Relaxed structures from a DFT study of interstitial Co in GaAl7N8 (Cm)

They can include metastable forms and reference structures, such as a clean host or a free molecule. Learned potentials proposed many of the starting structures, and made any amorphous part.

A periodic cell (Al28CoGa4N32, charge -3), relaxed in DD-RSH-CAM:
65
Lattice="-5.0094 -6.2314 -5.3961 5.0094 -6.2314 5.3961 -5.0098 -6.2314 5.3975" pbc="T T T"
Al -5.004 -7.839 -2.74
N -4.453 -6.25 -1.882
Al -2.58 -6.245 -1.883
Al -2.517 -9.374 -1.807
Al -2.489 -3.136 -1.798
N -4.405 -9.285 -1.693
N -2.215 -6.292 -0.081
N -1.985 -12.461 0.013
N -1.917 -9.363 0.005
N -6.982 -9.334 -0.002
Al -0.004 -9.338 0.027
Al -4.902 -6.248 -0.028
N -1.97 -3.086 0.016
Al -5.021 -12.463 0.081
Ga -5.046 -9.315 0.087
Al -7.557 -10.897 0.867
Al -2.538 -10.902 0.912
N 0.58 -10.908 0.882
Al -2.492 -7.806 0.907
Al -2.476 -4.694 0.877
N 0.577 -1.601 0.868
N -4.43 -10.909 0.961
N -4.394 -7.753 0.97
N 0.661 -8.055 1.096
N 0.838 -4.247 1.311
Co 0.736 -6.188 1.391
N -6.979 -10.908 2.631
N -6.934 -14.052 2.671
Al -5.02 -14.067 2.658
N -1.877 -14.06 2.679
N -1.887 -10.897 2.684
Al 0.001 -10.91 2.664
Al -4.979 -7.763 2.725
N -1.898 -7.8 2.72
N -1.923 -4.663 2.727
Al -5.04 -10.883 2.791
Al -0.021 -7.852 2.776
Al -0.027 -4.596 2.846
N -4.287 -12.549 3.282
N -4.414 -15.579 3.61
Al -2.524 -15.561 3.603
Al -2.457 -12.489 3.575
Al -2.5 -9.356 3.594
N 0.623 -9.406 3.603
N -4.346 -9.27 3.555
N -4.354 -6.222 3.581
Al -2.473 -6.243 3.607
Al 2.489 -6.242 3.578
N 0.59 -6.238 3.708
Ga -5.248 -12.01 4.94
N -1.775 -12.478 5.337
Al -5.03 -9.527 5.361
N -1.918 -9.379 5.376
Ga 0.006 -9.395 5.408
N -1.919 -6.251 5.414
Ga 4.976 -6.261 5.391
Al -2.521 -13.965 6.328
Al -2.555 -7.854 6.274
N 0.588 -7.806 6.293
Al 2.48 -7.791 6.305
Al -2.452 -10.956 6.355
N 0.63 -10.948 6.353
N -1.852 -14.036 8.142
Al 0.046 -10.915 8.129
N -1.807 -10.923 8.17

A periodic cell (Al28CoGa4N32, charge +2, net moment 3 μB), relaxed in DD-RSH-CAM:
65
Lattice="-5.0094 -6.2314 -5.3961 5.0094 -6.2314 5.3961 -5.0098 -6.2314 5.3975" pbc="T T T"
Al -5.092 -7.746 -2.643
N -4.377 -9.372 -1.83
N -4.42 -6.249 -1.784
Al -2.527 -6.25 -1.789
Al -2.518 -3.141 -1.805
Al -2.347 -9.372 -1.576
Al -0.086 -3.141 -0.07
Al -4.969 -12.456 0.009
N -1.969 -12.483 0.019
Ga -0.022 -12.469 0.011
N -6.874 -12.388 -0.038
N -6.969 -9.372 -0.001
Ga -5.022 -9.373 0.037
Al -4.969 -6.289 0.009
N -1.969 -6.262 0.019
Ga -0.022 -6.275 0.011
N -1.952 -3.141 0.003
N -1.856 -9.372 0.144
Al 0.045 -9.372 0.069
Al -7.515 -10.902 0.925
N -4.386 -10.95 0.94
N -4.386 -7.795 0.94
Al -2.54 -4.697 0.905
N 0.624 -4.657 0.939
N 0.624 -1.625 0.939
Al -2.502 -10.941 0.975
N 0.617 -10.915 0.955
Al -2.502 -7.803 0.975
N 0.617 -7.83 0.955
Co 1.63 -3.141 1.82
N -6.946 -14.075 2.702
N -1.943 -14.058 2.696
Al -5.01 -14.048 2.719
N -6.919 -10.938 2.713
Al -5.022 -10.935 2.708
Al -0.01 -10.923 2.73
Al -5.022 -7.809 2.708
Al -0.01 -7.822 2.73
N -1.943 -4.686 2.696
N -1.911 -10.937 2.759
N -1.911 -7.807 2.759
Al -0.083 -4.767 2.753
N -4.46 -15.604 3.633
Al -2.545 -15.604 3.607
N -4.413 -12.49 3.579
Al -2.522 -12.509 3.59
N -4.439 -9.372 3.594
Al -2.541 -9.372 3.614
N 0.599 -9.372 3.58
N -4.413 -6.254 3.579
N 0.59 -6.264 3.612
Al 2.482 -6.263 3.607
Al -2.522 -6.236 3.589
N -1.865 -12.588 5.359
Ga -0.004 -9.373 5.409
N -1.999 -9.372 5.456
Al -2.37 -11.106 6.216
Al -2.371 -7.638 6.216
Al -2.506 -14.075 6.321
N 0.569 -10.97 6.33
N 0.569 -7.775 6.33
Al 2.47 -7.816 6.301
N -1.91 -14.037 8.109
N -1.937 -10.901 8.098
Al -0.001 -10.929 8.115

A periodic cell (Al28CoGa4N32, net moment 1 μB), relaxed in HSE06:
65
Lattice="-5.0094 -6.2314 -5.3961 5.0094 -6.2314 5.3961 -5.0098 -6.2314 5.3975" pbc="T T T"
Al -4.974 -7.788 -2.674
Al -2.42 -3.118 -1.862
N -4.374 -9.347 -1.824
Al -2.481 -9.342 -1.791
N -4.406 -6.222 -1.796
Al -2.505 -6.215 -1.799
N -6.936 -12.446 0.016
N -1.901 -12.422 0.006
N -6.966 -9.338 0.006
Ga -5.018 -9.322 -0.001
N -1.891 -9.327 0.005
Al -5.007 -6.244 0
N -1.967 -6.207 0.004
Ga -0.024 -6.204 0.009
N -1.907 -3.09 0.012
Al 0.007 -3.101 0.012
Al -5.053 -12.378 0.076
Al -7.52 -10.89 0.914
N -4.383 -10.87 0.929
Al -2.491 -10.88 0.902
N 0.619 -10.878 0.896
N -4.387 -7.751 0.905
Al -2.508 -7.777 0.889
N 0.614 -7.792 0.889
Al -2.508 -4.643 0.907
N 0.577 -4.633 0.945
N 0.614 -1.577 0.932
Al -0.045 -7.8 2.625
N -6.908 -14.009 2.718
N -6.868 -10.924 2.688
Al -4.979 -10.899 2.709
N -1.903 -10.896 2.703
Al 0.002 -10.923 2.664
Al -4.977 -7.771 2.684
N -1.925 -7.788 2.689
N -1.907 -4.654 2.708
Al -0.011 -4.66 2.721
Al -5.003 -13.985 2.757
N -1.849 -14.011 2.767
N 0.676 -9.392 3.382
N -4.415 -15.572 3.604
Al -2.512 -15.568 3.606
N -4.379 -12.429 3.611
Al -2.489 -12.446 3.617
N -4.425 -9.329 3.603
Al -2.53 -9.343 3.582
N -4.368 -6.226 3.556
Al -2.48 -6.221 3.598
N 0.58 -6.217 3.595
Al 2.528 -6.231 3.595
Co 1.033 -7.965 4.661
Al -4.997 -15.572 5.401
N -1.902 -12.444 5.411
Ga -0.185 -9.511 5.436
N -2.056 -9.373 5.414
Ga -4.981 -6.224 5.384
Al -2.501 -14.004 6.295
N 0.601 -10.965 6.338
Al -2.559 -10.933 6.336
Al -2.504 -7.773 6.321
Al 2.592 -7.722 6.391
N 0.698 -7.571 6.491
N -1.846 -13.995 8.057
N -1.894 -10.899 8.104
Al 0.006 -10.904 8.119

A periodic cell (Al28CoGa4N32, charge -1), relaxed in HSE06:
65
Lattice="-5.0094 -6.2314 -5.3961 5.0094 -6.2314 5.3961 -5.0098 -6.2314 5.3975" pbc="T T T"
Al -4.998 -7.79 -2.709
Al -2.551 -6.233 -1.862
N -4.366 -9.285 -1.77
Al -2.472 -9.344 -1.794
N -4.423 -6.233 -1.826
Al -2.471 -3.122 -1.794
N -2.029 -6.233 -0.072
N -6.895 -12.464 0.023
Al -4.989 -12.464 0.026
Al 0.015 -9.386 0.02
N -6.942 -9.327 0.01
Ga -5.003 -9.305 0.029
N -1.89 -9.349 0.007
Al -4.951 -6.233 -0.001
N -1.89 -3.117 0.007
Al 0.015 -3.08 0.021
Al -7.508 -10.891 0.896
N -4.385 -10.909 0.902
Al -2.495 -10.905 0.886
N 0.624 -10.917 0.911
Al -2.461 -7.795 0.916
N -4.353 -7.747 0.95
Al -2.46 -4.671 0.916
N 0.624 -1.547 0.911
N 0.657 -8.076 1.074
N 0.659 -4.386 1.077
Co 0.79 -6.231 1.537
Al -5.003 -14.055 2.648
Al -5.003 -10.875 2.649
N -6.9 -14.019 2.688
N -1.886 -14.03 2.679
N -6.899 -10.909 2.689
N -1.887 -10.898 2.679
Al 0.012 -10.907 2.687
Al -4.96 -7.787 2.724
N -1.918 -7.815 2.739
N -1.919 -4.651 2.739
Al -0.033 -7.886 2.797
Al -0.033 -4.578 2.798
N -4.361 -12.465 3.378
Al 2.509 -6.233 3.539
N -4.399 -15.561 3.609
Al -2.507 -15.55 3.616
Al -2.451 -12.464 3.578
N -4.399 -9.367 3.609
Al -2.507 -9.378 3.616
N 0.643 -9.411 3.625
N -4.352 -6.233 3.579
Al -2.465 -6.233 3.618
N 0.6 -6.232 3.667
Ga -5.118 -12.466 5.093
N -1.819 -12.464 5.348
N -1.931 -9.37 5.406
Ga 0.007 -9.392 5.423
N 3.054 -6.233 5.375
Ga 4.998 -6.233 5.387
Al -2.493 -13.981 6.348
Al -2.493 -10.946 6.348
N 0.657 -10.95 6.345
Al -2.498 -7.806 6.292
N 0.625 -7.788 6.297
Al 2.515 -7.792 6.282
N -1.822 -14.048 8.141
N -1.821 -10.881 8.141
Al 0.05 -10.91 8.12

A periodic cell (Al28CoGa4N32, charge -2, net moment 1 μB), relaxed in HSE06:
65
Lattice="-5.0094 -6.2314 -5.3961 5.0094 -6.2314 5.3961 -5.0098 -6.2314 5.3975" pbc="T T T"
Al -5.011 -7.818 -2.726
Al -2.588 -6.258 -1.873
N -4.462 -6.239 -1.856
Al -2.523 -9.372 -1.811
Al -2.483 -3.144 -1.797
N -4.411 -9.26 -1.685
N -2.151 -6.286 -0.08
N -6.917 -12.479 0.02
Al -5.007 -12.474 0.039
N -1.919 -9.365 0.001
N -6.981 -9.329 0.02
Al -0.013 -9.346 0.005
Al -4.948 -6.248 -0.014
Al 0.011 -3.197 0.017
N -1.92 -3.134 0.012
Ga -5.045 -9.309 0.085
Al -7.538 -10.902 0.886
N -4.419 -10.919 0.927
Al -2.528 -10.912 0.891
N 0.593 -10.897 0.89
Al -2.496 -7.815 0.907
Al -2.484 -4.706 0.9
N 0.586 -1.554 0.881
N 0.623 -7.993 1.015
N -4.394 -7.75 0.977
N 0.83 -4.195 1.308
Co 0.747 -6.132 1.466
Al -5.026 -14.082 2.638
N -1.89 -14.052 2.676
N -6.933 -14.049 2.672
N -6.938 -10.929 2.668
Al -5.021 -10.905 2.714
N -1.9 -10.909 2.675
Al -0.008 -10.91 2.666
Al -0.028 -7.854 2.75
Al -4.986 -7.789 2.737
N -1.916 -7.814 2.723
N -1.938 -4.66 2.74
Al -0.047 -4.559 2.856
N -4.331 -12.54 3.304
N -4.411 -15.578 3.601
Al -2.526 -15.554 3.616
Al -2.473 -12.487 3.577
Al -2.506 -9.379 3.599
N 0.632 -9.403 3.582
N -4.383 -9.34 3.591
N -4.358 -6.24 3.58
Al -2.478 -6.248 3.615
Al 2.494 -6.241 3.55
N 0.593 -6.229 3.665
Ga -5.224 -12.167 4.987
N -1.827 -12.47 5.353
N -1.914 -9.374 5.377
Ga 0.009 -9.393 5.389
N 3.029 -6.243 5.383
Ga 4.977 -6.235 5.386
Al -2.531 -13.97 6.34
N 0.627 -10.952 6.337
Al -2.541 -7.84 6.279
N 0.607 -7.811 6.276
Al 2.5 -7.81 6.289
Al -2.451 -10.926 6.371
N -1.854 -14.057 8.141
Al 0.051 -10.918 8.124
N -1.797 -10.909 8.174

A periodic cell (Al28CoGa4N32, charge -3), relaxed in HSE06:
65
Lattice="-5.0094 -6.2314 -5.3961 5.0094 -6.2314 5.3961 -5.0098 -6.2314 5.3975" pbc="T T T"
Al -5.004 -7.837 -2.74
N -4.452 -6.248 -1.879
Al -2.573 -6.249 -1.87
Al -2.52 -9.373 -1.807
Al -2.494 -3.133 -1.799
N -4.408 -9.288 -1.697
N -2.201 -6.3 -0.066
N -6.927 -12.482 0.023
N -1.922 -9.371 0.004
N -6.977 -9.332 0.003
Al -0.012 -9.347 0.011
Al -4.902 -6.25 -0.025
N -1.97 -3.087 0.014
Al -5.019 -12.467 0.08
Ga -5.044 -9.321 0.085
Al -7.553 -10.898 0.873
Al -2.537 -10.91 0.911
N 0.583 -10.911 0.878
Al -2.493 -7.818 0.912
Al -2.472 -4.694 0.88
N 0.578 -1.592 0.867
N -4.429 -10.911 0.96
N -4.396 -7.759 0.968
N 0.645 -8.044 1.059
N 0.837 -4.238 1.293
Co 0.738 -6.182 1.399
N -6.974 -10.912 2.642
N -6.934 -14.05 2.673
Al -5.022 -14.067 2.665
N -1.878 -14.057 2.68
N -1.887 -10.902 2.686
Al 0.001 -10.907 2.662
Al -4.982 -7.769 2.725
N -1.905 -7.802 2.723
N -1.929 -4.663 2.73
Al -5.038 -10.888 2.791
Al -0.023 -7.839 2.76
Al -0.03 -4.605 2.838
N -4.291 -12.548 3.301
N -4.411 -15.58 3.605
Al -2.522 -15.558 3.606
Al -2.459 -12.49 3.584
Al -2.497 -9.362 3.598
N 0.621 -9.399 3.593
N -4.348 -9.279 3.555
N -4.357 -6.226 3.578
Al -2.474 -6.245 3.612
Al 2.482 -6.24 3.56
N 0.59 -6.239 3.713
Ga -5.237 -11.985 4.967
N -1.784 -12.475 5.347
Al -5.036 -9.509 5.353
N -1.91 -9.382 5.38
Ga 0.013 -9.389 5.401
Ga 4.974 -6.26 5.386
N 3.025 -6.232 5.395
Al -2.53 -13.969 6.33
N 0.628 -10.946 6.345
Al -2.552 -7.855 6.275
N 0.59 -7.807 6.3
Al 2.482 -7.789 6.303
Al -2.448 -10.95 6.364
N -1.852 -14.042 8.137
Al 0.052 -10.914 8.125
N -1.799 -10.915 8.174

A periodic cell (Al28CoGa4N32, charge +1, net moment 2 μB), relaxed in HSE06:
65
Lattice="-5.0094 -6.2314 -5.3961 5.0094 -6.2314 5.3961 -5.0098 -6.2314 5.3975" pbc="T T T"
Al -5.063 -7.784 -2.746
Al -2.4 -9.473 -1.875
N -4.387 -9.365 -1.856
Al -2.427 -6.084 -1.876
N -4.422 -6.195 -1.814
Co -3.445 -7.783 -0.888
Al -5.013 -12.458 0.017
N -1.964 -12.452 0.005
N -6.92 -12.443 0.037
Ga -0.017 -12.449 0.002
Ga -5.075 -9.393 0.034
N -6.994 -9.328 -0.01
N -1.929 -9.325 0.006
Al -0.004 -9.333 0.009
N -1.982 -6.234 0.001
Ga -0.011 -6.227 0.004
N -1.91 -3.108 0.009
Al -0.005 -3.11 0.007
Al -7.537 -10.882 0.896
N -4.395 -10.933 0.927
Al -2.509 -10.895 0.912
N 0.593 -10.86 0.927
N 0.588 -7.809 0.937
Al -2.513 -4.658 0.911
N 0.594 -4.643 0.927
N 0.598 -1.577 0.912
N -4.397 -7.747 0.964
Al -2.417 -7.779 1.079
N -6.936 -14.007 2.722
Al -5.016 -14.009 2.706
N -1.929 -14.016 2.698
Al -4.978 -10.875 2.704
N -1.916 -10.886 2.711
Al -0.016 -10.879 2.704
N -6.873 -10.821 2.665
Al -5.017 -7.779 2.728
Al 0.033 -7.782 2.74
N -1.917 -4.666 2.711
Al -0.016 -4.679 2.704
N -1.861 -7.784 2.806
N -4.447 -15.574 3.601
Al -2.536 -15.569 3.586
N -4.412 -12.45 3.565
Al -2.509 -12.454 3.591
N -4.412 -9.332 3.612
Al -2.515 -9.349 3.639
N 0.627 -9.345 3.578
Al 2.518 -9.314 3.608
N -4.378 -6.23 3.577
Al -2.49 -6.211 3.642
N 0.593 -6.217 3.614
Al 2.492 -6.244 3.604
N -1.929 -12.462 5.392
Al -0.05 -12.41 5.43
N -1.965 -9.347 5.431
Ga -0.015 -9.335 5.407
Al -2.521 -14.007 6.311
Al -2.525 -10.917 6.293
N 0.611 -10.917 6.321
Al -2.521 -7.776 6.31
N 0.596 -7.752 6.326
Al 2.488 -7.784 6.297
N -1.907 -14.007 8.1
N -1.865 -10.978 8.062
Al 0.031 -10.922 8.098

A periodic cell (Al28CoGa4N32, net moment 1 μB), relaxed in DD-RSH-CAM:
65
Lattice="-5.0094 -6.2314 -5.3961 5.0094 -6.2314 5.3961 -5.0098 -6.2314 5.3975" pbc="T T T"
Al -4.965 -7.79 -2.664
Al -2.395 -3.158 -1.891
N -4.368 -9.35 -1.824
Al -2.477 -9.337 -1.791
N -4.402 -6.222 -1.797
Al -2.504 -6.224 -1.799
N -6.932 -12.457 0.012
N -1.913 -12.432 -0.011
N -6.972 -9.341 0.015
Ga -5.019 -9.314 0
N -1.895 -9.331 0.007
Al -5.011 -6.237 0.002
N -1.98 -6.204 0.008
Ga -0.034 -6.201 0.018
N -1.922 -3.077 0.007
Al 0.002 -3.102 0.014
Al -5.044 -12.385 0.082
Al -7.523 -10.9 0.908
N -4.388 -10.859 0.924
Al -2.501 -10.887 0.899
N 0.615 -10.888 0.883
Al -2.513 -7.777 0.892
N 0.601 -7.791 0.887
N -4.393 -7.742 0.911
Al -2.525 -4.635 0.904
N 0.598 -1.576 0.935
N 0.564 -4.632 0.955
N -4.246 -13.714 1.141
Al -0.04 -7.81 2.633
N -6.902 -14.011 2.709
N -6.854 -10.952 2.675
Al -4.971 -10.911 2.703
N -1.9 -10.899 2.7
Al 0.011 -10.926 2.654
Al -4.99 -7.768 2.684
N -1.923 -7.796 2.692
N -1.912 -4.657 2.709
Al -0.014 -4.662 2.726
Al -4.99 -13.972 2.76
N -1.832 -14.015 2.794
N 0.726 -9.396 3.318
N -4.369 -6.226 3.546
N -4.412 -15.566 3.605
Al -2.512 -15.572 3.615
N -4.377 -12.422 3.629
Al -2.489 -12.446 3.625
N -4.444 -9.331 3.596
Al -2.549 -9.349 3.578
Al -2.481 -6.227 3.595
N 0.595 -6.222 3.599
Al 2.538 -6.196 3.575
Co 1.119 -7.997 4.68
Al -4.999 -15.573 5.401
N -1.908 -12.45 5.42
Ga -0.218 -9.492 5.42
N -2.106 -9.389 5.411
Ga -4.988 -6.228 5.371
Al -2.515 -14.009 6.303
N 0.586 -10.957 6.333
Al -2.572 -10.937 6.334
Al -2.519 -7.78 6.316
Al 2.616 -7.706 6.434
N -1.864 -13.992 8.074
N -1.89 -10.885 8.097
Al 0.01 -10.895 8.112

A periodic cell (Al28CoGa4N32, charge -1), relaxed in DD-RSH-CAM:
65
Lattice="-5.0094 -6.2314 -5.3961 5.0094 -6.2314 5.3961 -5.0098 -6.2314 5.3975" pbc="T T T"
Al -5.001 -7.79 -2.708
Al -2.568 -6.233 -1.876
N -4.367 -9.276 -1.758
Al -2.472 -9.346 -1.797
N -4.436 -6.233 -1.832
Al -2.472 -3.12 -1.796
N -2.063 -6.233 -0.093
N -6.889 -12.464 0.02
Al -4.981 -12.464 0.015
Al 0.027 -9.373 0.042
N -6.941 -9.331 0.005
Ga -5.003 -9.296 0.031
N -1.883 -9.344 0.008
Al -4.946 -6.233 -0.001
N -1.883 -3.122 0.008
Al 0.028 -3.093 0.042
Al -7.509 -10.89 0.893
N -4.381 -10.904 0.884
Al -2.492 -10.899 0.891
N 0.624 -10.916 0.914
Al -2.464 -7.789 0.912
Al -2.464 -4.676 0.912
N 0.624 -1.548 0.914
N -4.356 -7.744 0.963
N 0.692 -8.109 1.139
N 0.693 -4.354 1.142
Co 0.759 -6.231 1.487
Al -5.005 -14.056 2.626
Al -5.005 -10.873 2.627
N -6.902 -14.022 2.682
N -1.89 -14.032 2.683
N -6.902 -10.906 2.682
N -1.89 -10.896 2.683
Al 0.008 -10.906 2.688
Al -4.961 -7.786 2.734
N -1.916 -7.814 2.739
N -1.916 -4.651 2.739
Al -0.032 -7.897 2.808
Al -0.032 -4.568 2.809
N -4.366 -12.465 3.32
N -4.405 -15.555 3.614
Al -2.512 -15.551 3.615
Al -2.462 -12.464 3.579
N -4.405 -9.373 3.614
Al -2.512 -9.377 3.615
N 0.642 -9.421 3.637
N -4.348 -6.233 3.584
Al -2.463 -6.233 3.618
N 0.615 -6.232 3.64
Al 2.524 -6.233 3.569
Ga -5.138 -12.465 5.034
N -1.816 -12.464 5.354
N -1.932 -9.366 5.401
Ga 0.006 -9.401 5.426
N 3.057 -6.233 5.391
Ga 5.005 -6.233 5.395
Al -2.49 -13.991 6.344
Al -2.49 -10.936 6.345
Al -2.5 -7.807 6.29
N 0.629 -7.793 6.28
Al 2.518 -7.798 6.287
N 0.653 -10.953 6.358
N -1.825 -14.033 8.143
N -1.824 -10.895 8.143
Al 0.048 -10.911 8.13

A periodic cell (Al28CoGa4N32, charge -2, net moment 1 μB), relaxed in DD-RSH-CAM:
65
Lattice="-5.0094 -6.2314 -5.3961 5.0094 -6.2314 5.3961 -5.0098 -6.2314 5.3975" pbc="T T T"
Al -5.025 -7.814 -2.733
Al -2.623 -6.283 -1.897
N -4.477 -6.237 -1.87
Al -2.521 -9.372 -1.818
Al -2.47 -3.154 -1.787
N -4.417 -9.25 -1.677
N -2.236 -6.32 -0.091
N -6.927 -12.484 0.021
Al -5.024 -12.476 0.032
N -1.92 -9.369 -0.005
N -6.986 -9.346 0.018
Al -0.01 -9.345 0
Al -4.934 -6.253 -0.012
Al 0.009 -3.25 0.037
N -1.942 -3.114 0.024
Ga -5.057 -9.316 0.092
Al -7.545 -10.911 0.89
N -4.417 -10.934 0.925
Al -2.524 -10.921 0.878
N 0.588 -10.893 0.891
Al -2.526 -7.84 0.904
Al -2.495 -4.697 0.891
N 0.57 -1.565 0.877
N 0.632 -7.981 1.001
N -4.412 -7.764 0.99
N 0.931 -4.155 1.347
Co 0.817 -6.121 1.44
N -6.936 -14.054 2.663
Al -5.024 -14.068 2.658
N -1.901 -14.046 2.681
N -6.93 -10.947 2.681
Al -5 -10.908 2.705
N -1.909 -10.911 2.67
Al -0.02 -10.911 2.662
Al -0.029 -7.876 2.732
N -1.908 -7.819 2.703
N -1.919 -4.658 2.722
Al -4.972 -7.8 2.756
Al -0.031 -4.529 2.846
N -4.351 -12.538 3.393
Al 2.479 -6.25 3.497
N -4.401 -15.574 3.602
Al -2.525 -15.555 3.614
Al -2.475 -12.483 3.588
N -4.37 -9.356 3.598
Al -2.502 -9.377 3.597
N 0.638 -9.402 3.572
N -4.338 -6.244 3.578
Al -2.457 -6.249 3.607
N 0.539 -6.228 3.637
Ga -5.373 -12.08 4.991
N -1.817 -12.467 5.349
N -1.888 -9.357 5.361
Ga 0.029 -9.374 5.392
N 3.017 -6.24 5.366
Ga 4.969 -6.241 5.375
N 0.621 -10.945 6.34
Al -2.554 -7.852 6.272
N 0.604 -7.785 6.293
Al 2.495 -7.789 6.288
Al -2.5 -13.978 6.36
Al -2.368 -10.895 6.396
Al 0.075 -10.921 8.136
N -1.831 -14.085 8.156
N -1.761 -10.904 8.198

A periodic cell (Al28CoGa4N32, charge +1, net moment 2 μB), relaxed in DD-RSH-CAM:
65
Lattice="-5.0094 -6.2314 -5.3961 5.0094 -6.2314 5.3961 -5.0098 -6.2314 5.3975" pbc="T T T"
Al -5.064 -7.786 -2.746
Al -2.4 -9.475 -1.876
N -4.391 -9.363 -1.853
Al -2.427 -6.081 -1.876
N -4.425 -6.198 -1.812
Co -3.406 -7.783 -0.89
Al -5.013 -12.459 0.018
N -1.967 -12.452 0.005
Ga -0.016 -12.45 0.001
N -6.922 -12.443 0.037
Ga -5.076 -9.394 0.035
N -6.997 -9.33 -0.009
N -1.927 -9.325 0.006
Al -0.003 -9.334 0.011
N -1.98 -6.233 0.002
Ga -0.009 -6.225 0.006
N -1.912 -3.108 0.009
Al -0.005 -3.109 0.007
Al -7.538 -10.882 0.897
N -4.396 -10.936 0.929
Al -2.51 -10.895 0.911
N 0.593 -10.86 0.929
N 0.589 -7.811 0.939
Al -2.513 -4.659 0.911
N 0.595 -4.638 0.929
N 0.598 -1.579 0.915
N -4.401 -7.748 0.959
Al -2.418 -7.778 1.08
N -6.934 -14.006 2.722
Al -5.015 -14.009 2.706
N -1.929 -14.016 2.697
Al -4.978 -10.877 2.703
N -1.917 -10.886 2.711
Al -0.017 -10.88 2.705
N -6.875 -10.822 2.665
Al -5.017 -7.779 2.724
Al 0.031 -7.782 2.739
N -1.917 -4.666 2.711
Al -0.016 -4.676 2.705
N -1.863 -7.784 2.804
N -4.448 -15.574 3.6
Al -2.537 -15.569 3.587
Al -2.508 -12.454 3.591
N -4.411 -12.45 3.563
N -4.413 -9.332 3.611
Al -2.517 -9.349 3.638
N 0.627 -9.345 3.575
Al 2.518 -9.313 3.606
N -4.379 -6.231 3.573
Al -2.49 -6.211 3.641
N 0.592 -6.217 3.614
Al 2.491 -6.245 3.603
N -1.931 -12.461 5.393
Al -0.051 -12.41 5.432
N -1.966 -9.346 5.43
Ga -0.014 -9.335 5.408
Al -2.522 -14.008 6.31
Al -2.526 -10.915 6.293
N 0.61 -10.921 6.323
Al -2.521 -7.777 6.311
N 0.596 -7.75 6.327
Al 2.486 -7.783 6.296
N -1.908 -14.007 8.1
N -1.867 -10.977 8.062
Al 0.03 -10.922 8.098

A periodic cell (Al28CoGa4N32, atomic moments summing to 1 μB), relaxed in r2SCAN:
65
Lattice="-5.0094 -6.2314 -5.3961 5.0094 -6.2314 5.3961 -5.0098 -6.2314 5.3975" pbc="T T T"
Al -4.99 -7.776 -2.681
N -4.382 -9.318 -1.799
Al -2.49 -9.335 -1.788
N -4.412 -6.212 -1.799
Al -2.521 -6.229 -1.812
Al -2.481 -3.102 -1.799
N -6.904 -12.451 0.005
Al -5.002 -12.465 0.006
N -1.96 -12.452 -0.002
Ga -0.01 -12.44 -0.004
N -6.974 -9.328 0.004
Ga -5.027 -9.318 0.011
N -1.899 -9.329 0.005
N -2.043 -6.254 0.02
Al -4.983 -6.223 0.007
N -1.946 -3.09 0.022
Ga -0.156 -6.381 0.051
Al -0.08 -3.003 0.07
Al -7.514 -10.897 0.886
N -4.391 -10.919 0.883
Al -2.494 -10.888 0.895
N 0.63 -10.865 0.901
N 0.617 -7.854 0.944
Al -2.543 -7.819 0.938
N -4.414 -7.746 0.945
Al -2.501 -4.657 0.929
N 0.628 -1.53 0.937
N 0.685 -4.514 1.089
Al -5.064 -10.907 2.611
N -6.911 -14.013 2.706
Al -5.01 -14.032 2.678
N -1.869 -14.025 2.703
N -6.94 -10.902 2.688
N -1.838 -10.884 2.651
Al 0.034 -10.892 2.679
Al -5.019 -7.776 2.714
N -1.886 -7.787 2.709
Al 0.009 -7.789 2.724
N -1.9 -4.662 2.724
Al 0.001 -4.646 2.759
N -4.348 -12.494 3.412
N -4.409 -15.568 3.601
Al -2.51 -15.559 3.599
Al -2.436 -12.442 3.564
Al -2.481 -9.361 3.587
N -4.423 -9.32 3.568
N 0.643 -9.346 3.553
N -4.376 -6.229 3.564
Al -2.485 -6.233 3.605
N 0.591 -6.226 3.61
Al 2.494 -6.221 3.6
Co -4.035 -10.999 4.669
Al -5.007 -15.589 5.396
N -1.872 -12.456 5.412
N -1.911 -9.32 5.402
Ga 0.025 -9.339 5.387
Al -2.494 -13.994 6.303
N 0.619 -10.928 6.33
Al -2.489 -7.774 6.301
N 0.619 -7.758 6.308
Al 2.497 -7.761 6.322
Al -2.411 -10.874 6.372
N -1.906 -14.001 8.104
Al 0.032 -10.899 8.116
N -1.852 -10.898 8.154
